Relaxed crystal structures

KSrPO4 (Pnma), relaxed in r2SCAN+rVV10:
{"group": "Pnma", "cell": {"a": 7.306, "b": 5.515, "c": 9.578}, "sites": [["K", "4c", 0.1562, 0.25, 0.0861], ["Sr", "4c", 0.4948, 0.25, 0.8037], ["P", "4c", 0.2288, 0.25, 0.4176], ["O", "4c", 0.018, 0.25, 0.4222], ["O", "4c", 0.3056, 0.25, 0.5685], ["O", "8d", 0.2048, 0.5203, 0.8407]]}

SrHfGeO5 (C2/c), relaxed in r2SCAN+rVV10:
{"group": "C2/c", "cell": {"a": 6.922, "b": 9.298, "c": 7.471, "beta": 113.22}, "sites": [["Sr", "4e", 0, 0.3314, 0.25], ["Hf", "4a", 0, 0, 0], ["Ge", "4e", 0, 0.6829, 0.25], ["O", "4e", 0, 0.0752, 0.25], ["O", "8f", 0.1024, 0.2091, 0.6147], ["O", "8f", 0.1848, 0.4338, 0.9156]]}
